Relaxed structures from a DFT study of an adlayer of atomic Cl on Pt(111)

They can include metastable forms and reference structures, such as a clean host or a free molecule. Learned potentials proposed many of the starting structures, and made any amorphous part.

A slab (Cl16Pt76), relaxed in rev-vdW-DF2 with the first 38 atoms held:
92
Lattice="12.1874 0 0 -6.0937 10.5546 0 0 0 22.5" pbc="T T F"
Pt 0 0 6
Pt 4.811 0.555 6
Pt 9.622 1.111 6
Pt 2.245 1.667 6
Pt 7.056 2.222 6
Pt -0.321 2.777 6
Pt 4.49 3.333 6
Pt 9.301 3.889 6
Pt 1.924 4.444 6
Pt 6.735 5 6
Pt -0.641 5.555 6
Pt 4.169 6.111 6
Pt -3.207 6.666 6
Pt 1.604 7.222 6
Pt 6.414 7.777 6
Pt -0.962 8.333 6
Pt 3.849 8.888 6
Pt -3.528 9.444 6
Pt 1.283 9.999 6
Pt 3.207 0.37 8.283
Pt 8.018 0.926 8.283
Pt 0.641 1.481 8.283
Pt 5.452 2.037 8.283
Pt 10.263 2.592 8.283
Pt 2.886 3.148 8.283
Pt 7.697 3.703 8.283
Pt 0.321 4.259 8.283
Pt 5.132 4.814 8.283
Pt -2.245 5.37 8.283
Pt 2.566 5.925 8.283
Pt 7.377 6.481 8.283
Pt 0 7.036 8.283
Pt 4.811 7.592 8.283
Pt -2.566 8.147 8.283
Pt 2.245 8.703 8.283
Pt -5.132 9.258 8.283
Pt -0.321 9.814 8.283
Pt 4.49 10.369 8.283
Pt 8.681 2.394 10.522
Pt 1.256 2.933 10.519
Pt 6.098 3.543 10.547
Pt 5.764 6.293 10.538
Pt -1.592 6.857 10.54
Pt 3.233 7.395 10.512
Pt -4.177 7.974 10.542
Pt 5.457 9.134 10.516
Pt 2.82 10.192 10.518
Pt 1.566 0.17 10.579
Pt 6.356 0.744 10.63
Pt 11.248 1.282 10.643
Pt 3.838 1.833 10.588
Pt -1.291 4.044 10.555
Pt 3.54 4.573 10.574
Pt 8.365 5.226 10.569
Pt 0.988 5.697 10.584
Pt 0.642 8.548 10.576
Pt -1.952 9.607 10.606
Pt 3.994 8.971 12.64
Pt 7.059 2.278 12.749
Pt -0.597 5.527 12.742
Pt 1.678 7.109 12.713
Pt 9.57 0.974 12.82
Pt 2.01 1.567 12.789
Pt 9.322 3.808 12.773
Pt 1.88 4.266 12.84
Pt 6.764 5.041 12.843
Pt 4.131 5.924 12.847
Pt -3.275 6.876 12.818
Pt 6.226 7.672 12.787
Pt 4.494 0.436 12.913
Pt 4.594 3.187 12.937
Pt -0.871 8.345 12.852
Pt -4.069 9.566 12.876
Pt -0.469 2.518 13.001
Pt 1.107 10.214 13.055
Pt 5.884 10.484 14.146
Cl -2.223 5.524 14.546
Cl 2.504 8.456 14.454
Cl 2.247 2.833 14.741
Cl 8.271 2.858 14.741
Cl 0.958 5.666 14.757
Cl -3.525 8.354 14.787
Cl 6.987 5.514 15.121
Cl -0.59 8.131 15.143
Cl 5.713 8.309 15.076
Cl 4.113 0.371 15.168
Cl 5.168 3.097 15.181
Cl 3.939 5.911 15.155
Cl 7.054 0.245 15.346
Cl 9.988 0.432 15.275
Cl -0.71 3.09 15.265
Cl 1.001 0.404 16.096

A slab (Cl16Pt76), relaxed in rev-vdW-DF2 with the first 38 atoms held:
92
Lattice="12.1874 0 0 -6.0937 10.5546 0 0 0 22.5" pbc="T T F"
Pt 0 0 6
Pt 4.811 0.555 6
Pt 9.622 1.111 6
Pt 2.245 1.667 6
Pt 7.056 2.222 6
Pt -0.321 2.777 6
Pt 4.49 3.333 6
Pt 9.301 3.889 6
Pt 1.924 4.444 6
Pt 6.735 5 6
Pt -0.641 5.555 6
Pt 4.169 6.111 6
Pt -3.207 6.666 6
Pt 1.604 7.222 6
Pt 6.414 7.777 6
Pt -0.962 8.333 6
Pt 3.849 8.888 6
Pt -3.528 9.444 6
Pt 1.283 9.999 6
Pt 3.207 0.37 8.283
Pt 8.018 0.926 8.283
Pt 0.641 1.481 8.283
Pt 5.452 2.037 8.283
Pt 10.263 2.592 8.283
Pt 2.886 3.148 8.283
Pt 7.697 3.703 8.283
Pt 0.321 4.259 8.283
Pt 5.132 4.814 8.283
Pt -2.245 5.37 8.283
Pt 2.566 5.925 8.283
Pt 7.377 6.481 8.283
Pt 0 7.036 8.283
Pt 4.811 7.592 8.283
Pt -2.566 8.147 8.283
Pt 2.245 8.703 8.283
Pt -5.132 9.258 8.283
Pt -0.321 9.814 8.283
Pt 4.49 10.369 8.283
Pt 3.805 1.769 10.524
Pt 8.633 2.43 10.53
Pt 1.255 2.934 10.524
Pt 6.091 3.57 10.498
Pt -1.257 4.047 10.545
Pt 3.535 4.579 10.536
Pt -1.571 6.85 10.535
Pt 1.527 0.16 10.602
Pt 6.339 0.72 10.563
Pt 8.393 5.238 10.586
Pt 1.034 5.747 10.607
Pt 5.773 6.313 10.566
Pt 3.257 7.436 10.558
Pt -4.189 7.984 10.553
Pt 0.665 8.534 10.587
Pt 5.43 9.142 10.569
Pt -1.959 9.575 10.592
Pt 2.847 10.225 10.552
Pt 11.232 1.302 10.657
Pt 6.996 2.321 12.707
Pt 4.476 3.179 12.718
Pt -0.54 5.521 12.727
Pt 9.49 1.059 12.84
Pt 2.06 1.553 12.797
Pt 9.357 3.801 12.775
Pt 1.869 4.268 12.823
Pt -3.236 6.865 12.805
Pt 1.789 7.146 12.816
Pt 3.997 9.076 12.765
Pt 4.456 0.289 12.896
Pt 6.851 5.042 12.86
Pt 4.19 5.859 12.863
Pt 6.178 7.641 12.85
Pt -0.802 8.263 12.871
Pt -4.17 9.559 12.908
Pt 1.098 10.197 12.927
Pt -0.412 2.348 13.06
Pt 5.818 10.351 14.377
Cl -2.125 5.407 14.529
Cl 2.775 8.306 14.625
Cl 5.69 2.732 14.709
Cl 2.53 2.804 14.727
Cl -3.468 8.277 14.725
Cl 8.891 2.389 14.756
Cl 1.077 5.626 14.764
Cl 7.144 0.061 15.217
Cl 4.167 0.261 15.182
Cl 7.192 5.279 15.162
Cl 4.119 5.573 15.164
Cl -0.548 8.043 15.165
Cl 5.834 8.115 15.165
Cl -0.414 2.958 15.307
Cl 10.314 0.054 16.086
Cl 1.229 0.28 16.11

A slab (Cl16Pt76), relaxed in rev-vdW-DF2 with the first 38 atoms held:
92
Lattice="12.1874 0 0 -6.0937 10.5546 0 0 0 22.5" pbc="T T F"
Pt 0 0 6
Pt 4.811 0.555 6
Pt 9.622 1.111 6
Pt 2.245 1.667 6
Pt 7.056 2.222 6
Pt -0.321 2.777 6
Pt 4.49 3.333 6
Pt 9.301 3.889 6
Pt 1.924 4.444 6
Pt 6.735 5 6
Pt -0.641 5.555 6
Pt 4.169 6.111 6
Pt -3.207 6.666 6
Pt 1.604 7.222 6
Pt 6.414 7.777 6
Pt -0.962 8.333 6
Pt 3.849 8.888 6
Pt -3.528 9.444 6
Pt 1.283 9.999 6
Pt 3.207 0.37 8.283
Pt 8.018 0.926 8.283
Pt 0.641 1.481 8.283
Pt 5.452 2.037 8.283
Pt 10.263 2.592 8.283
Pt 2.886 3.148 8.283
Pt 7.697 3.703 8.283
Pt 0.321 4.259 8.283
Pt 5.132 4.814 8.283
Pt -2.245 5.37 8.283
Pt 2.566 5.925 8.283
Pt 7.377 6.481 8.283
Pt 0 7.036 8.283
Pt 4.811 7.592 8.283
Pt -2.566 8.147 8.283
Pt 2.245 8.703 8.283
Pt -5.132 9.258 8.283
Pt -0.321 9.814 8.283
Pt 4.49 10.369 8.283
Pt 1.634 0.211 10.528
Pt 3.908 1.834 10.523
Pt 8.676 2.397 10.527
Pt 1.234 2.949 10.524
Pt 8.344 5.203 10.531
Pt 3.198 7.342 10.514
Pt 5.411 9.114 10.518
Pt -1.891 9.59 10.512
Pt 2.824 10.146 10.524
Pt 6.46 0.69 10.573
Pt 11.222 1.31 10.562
Pt 6.153 3.506 10.585
Pt 3.565 4.565 10.568
Pt 0.971 5.73 10.601
Pt 5.74 6.295 10.567
Pt -1.548 6.827 10.646
Pt -4.199 8 10.585
Pt 0.631 8.512 10.635
Pt -1.302 4.122 10.659
Pt 2.325 1.742 12.737
Pt 1.864 4.375 12.746
Pt -3.3 6.747 12.724
Pt 3.646 8.916 12.666
Pt 0.133 0.132 12.843
Pt 5.022 0.414 12.766
Pt 9.749 0.969 12.787
Pt 7.184 1.774 12.839
Pt 4.741 3.175 12.849
Pt 9.081 3.764 12.807
Pt 6.651 5.126 12.848
Pt 6.338 7.947 12.765
Pt -3.416 9.483 12.784
Pt -0.514 2.838 12.937
Pt 4.06 5.924 12.911
Pt 1.659 7.185 12.864
Pt -0.768 8.325 12.965
Pt -0.465 5.574 13.219
Pt 1.421 9.944 14.102
Cl -2.507 5.407 14.528
Cl 3.583 0.265 14.637
Cl 4.862 8.2 14.612
Cl 1.965 3.007 14.716
Cl -4.193 8.095 14.73
Cl 7.939 2.824 14.775
Cl 0.435 0.149 15.145
Cl 9.467 0.326 15.094
Cl 4.933 2.902 15.127
Cl 6.686 5.486 15.147
Cl -1.034 2.764 15.216
Cl 3.599 5.578 15.178
Cl 1.833 7.908 15.169
Cl -1.248 8.147 15.231
Cl 0.303 5.443 15.436
Cl 6.46 0.209 16.03

A slab (Cl19Pt76), relaxed in rev-vdW-DF2 with the first 38 atoms held:
95
Lattice="12.1874 0 0 -6.0937 10.5546 0 0 0 22.5" pbc="T T F"
Pt 0 0 6
Pt 4.811 0.555 6
Pt 9.622 1.111 6
Pt 2.245 1.667 6
Pt 7.056 2.222 6
Pt -0.321 2.777 6
Pt 4.49 3.333 6
Pt 9.301 3.889 6
Pt 1.924 4.444 6
Pt 6.735 5 6
Pt -0.641 5.555 6
Pt 4.169 6.111 6
Pt -3.207 6.666 6
Pt 1.604 7.222 6
Pt 6.414 7.777 6
Pt -0.962 8.333 6
Pt 3.849 8.888 6
Pt -3.528 9.444 6
Pt 1.283 9.999 6
Pt 3.207 0.37 8.283
Pt 8.018 0.926 8.283
Pt 0.641 1.481 8.283
Pt 5.452 2.037 8.283
Pt 10.263 2.592 8.283
Pt 2.886 3.148 8.283
Pt 7.697 3.703 8.283
Pt 0.321 4.259 8.283
Pt 5.132 4.814 8.283
Pt -2.245 5.37 8.283
Pt 2.566 5.925 8.283
Pt 7.377 6.481 8.283
Pt 0 7.036 8.283
Pt 4.811 7.592 8.283
Pt -2.566 8.147 8.283
Pt 2.245 8.703 8.283
Pt -5.132 9.258 8.283
Pt -0.321 9.814 8.283
Pt 4.49 10.369 8.283
Pt 1.606 0.185 10.553
Pt 6.417 0.74 10.552
Pt 11.228 1.296 10.553
Pt 3.851 1.851 10.552
Pt 8.662 2.406 10.553
Pt 1.286 2.963 10.552
Pt 6.096 3.517 10.552
Pt -1.28 4.073 10.553
Pt 3.531 4.629 10.552
Pt 8.341 5.184 10.553
Pt 0.965 5.74 10.552
Pt 5.776 6.295 10.552
Pt -1.601 6.851 10.553
Pt 3.21 7.406 10.552
Pt -4.167 7.962 10.553
Pt 0.644 8.517 10.552
Pt 5.455 9.073 10.553
Pt -1.922 9.629 10.552
Pt 2.889 10.184 10.552
Pt 12.183 0.001 12.829
Pt 4.808 0.552 12.828
Pt 9.617 1.111 12.83
Pt 2.242 1.665 12.828
Pt 7.051 2.219 12.829
Pt -0.325 2.777 12.828
Pt 4.487 3.332 12.828
Pt 9.296 3.887 12.829
Pt 1.921 4.443 12.828
Pt 6.731 4.998 12.829
Pt -0.645 5.554 12.828
Pt 4.167 6.111 12.829
Pt -3.211 6.665 12.829
Pt 1.602 7.22 12.828
Pt 6.412 7.777 12.829
Pt -0.965 8.33 12.828
Pt 3.847 8.888 12.829
Pt -3.532 9.443 12.829
Pt 1.28 9.996 12.829
Cl 4.808 0.547 15.131
Cl 9.615 1.104 15.133
Cl 2.241 1.66 15.131
Cl 7.049 2.212 15.133
Cl -0.326 2.77 15.132
Cl 4.486 3.328 15.131
Cl 9.296 3.878 15.133
Cl 1.92 4.438 15.131
Cl 6.73 4.99 15.133
Cl -0.645 5.547 15.132
Cl 4.167 6.108 15.132
Cl -3.212 6.657 15.132
Cl 1.602 7.216 15.131
Cl 6.412 7.769 15.133
Cl -0.965 8.325 15.131
Cl 3.848 8.883 15.133
Cl -3.532 9.438 15.132
Cl 1.282 9.99 15.132
Cl 6.089 10.549 15.133
